Relaxed surfaces of BeIn2S4 (I-4)

Miller indices refer to the conventional cell with roughly a = 5.3 Å, c = 11.0 Å. A slab's termination, or an adsorbate's site, needn't be the most stable one. Unless it was free, the lattice is the bulk crystal's, which may come from another functional.

A (101) slab (3 Be, 6 In and 12 S atoms), relaxed in r2SCAN with the first 7 atoms held:
21
Lattice="5.3239 0 0 -2.662 6.1288 0 0 0 27.7314" pbc="T T F"
S 1.568 5.562 11.966
Be 2.662 3.816 12.532
S 1.394 2.147 12.941
In 2.662 0.174 13.73
S -1.568 4.46 14.25
In 0 2.66 14.929
S 3.93 0.784 15.766
S 4.341 1.794 7.189
S 1.421 4.584 8.137
Be 5.057 0.293 8.241
In 2.7 2.523 8.746
S 1.192 0.711 9.604
In -0.022 4.907 10.118
S 3.864 3.101 10.964
S 1.548 3.198 16.813
Be 2.672 1.502 17.287
S -1.117 5.842 17.734
In 0.037 3.791 18.664
S 3.68 2.051 19.135
In 5.013 0.018 19.219
S 1.353 4.49 20.598

A (100) slab (4 Be, 8 In and 16 S atoms), relaxed in r2SCAN:
28
Lattice="5.3239 0 0 0 11.041 0 0 0 25.4625" pbc="T T F"
S 4.018 9.783 7.099
S 1.607 6.673 7.386
In 5.314 8.131 8.32
Be 2.361 5.916 9.032
In 2.991 10.565 9.079
S 1.388 4.239 9.818
S 3.823 6.938 10.01
S 4.242 1.374 10.123
S 1.07 9.68 10.209
Be 0.029 0.053 11.401
In 2.649 2.798 11.402
In 5.296 5.555 11.405
S 4.059 9.752 12.484
S 1.105 1.348 12.671
S 1.557 6.868 12.792
S 3.926 4.232 12.978
In 2.69 0.034 14.058
Be 2.632 5.573 14.061
In 0.013 8.318 14.06
S 1.592 4.16 15.254
S 3.744 6.895 15.339
S 4.163 1.417 15.453
S 1.274 9.76 15.645
Be 0.301 0.395 16.431
In 4.995 5.044 16.384
In 2.672 2.61 17.142
S 1.055 1.153 18.077
S 3.968 4.262 18.364

A (121) slab (5 Be, 10 In and 20 S atoms), relaxed in r2SCAN with the first 13 atoms held:
35
Lattice="6.6819 0 0 -0.319 10.0615 0 0 0 25.9099" pbc="T T F"
S 3.076 8.559 11.131
S 2.276 2.366 11.504
In 0 1.409 11.758
S 1.095 5.705 11.825
In 5.462 4.997 12.339
S 6.279 9.126 12.57
Be 4.242 8.586 12.921
S 5.516 2.791 13.459
S 4.397 6.659 13.832
In 2.121 5.701 14.085
S 3.215 9.998 14.152
In 0.901 9.29 14.667
S 2.037 3.357 14.898
S 3.279 7.263 7.172
S 1.966 0.658 7.868
In 1.299 6.402 8.133
Be 0.317 0.018 8.698
S 0.894 4.217 8.888
S -0.196 8.102 9.119
In 4.24 7.171 9.394
S 5.651 1.376 9.517
In 3.265 0.695 9.859
S 4.14 4.827 10.275
Be 2.094 4.227 10.52
Be -0.003 2.757 15.182
S 1.372 7.228 16.019
S 0.168 0.849 16.201
In 4.229 10.033 16.438
S 5.483 3.818 16.704
In 3.013 3.276 17.164
In 6.337 5.945 17.339
Be 2.827 6.743 17.486
S 4.562 7.695 17.739
S 3.264 1.091 18.171
S 1.961 5.238 18.494

A (103) slab (4 Be, 8 In and 16 S atoms), relaxed in r2SCAN with the first 12 atoms held:
28
Lattice="5.3239 0 0 -2.662 9.7082 0 0 0 25.5052" pbc="T T F"
In 2.662 4.089 10.397
S 1.094 5.99 10.695
In 2.662 7.848 11.154
S 4.056 0.245 11.441
Be 0 1.899 11.91
S 4.23 3.696 12.28
S -1.394 7.373 13.225
In 0 9.418 13.424
S 1.094 1.61 13.723
In 2.662 3.469 14.181
S 1.394 5.574 14.469
Be 2.662 7.228 14.938
S 4.517 0.756 6.714
S 0.977 6.439 7.008
In 2.358 8.25 7.577
In -0.196 2.338 8.354
S 4.02 4.511 8.356
Be 0.043 6.218 8.809
S -1.123 8.038 9.201
S 1.327 1.982 10.203
S 1.574 9.048 15.292
S 3.957 2.938 16.188
In 0.054 5.016 16.595
S -1.551 6.967 16.743
In -0.255 9.044 16.98
Be 2.396 2.898 17.595
S 1.637 1.143 18.219
S 1.523 4.503 18.387
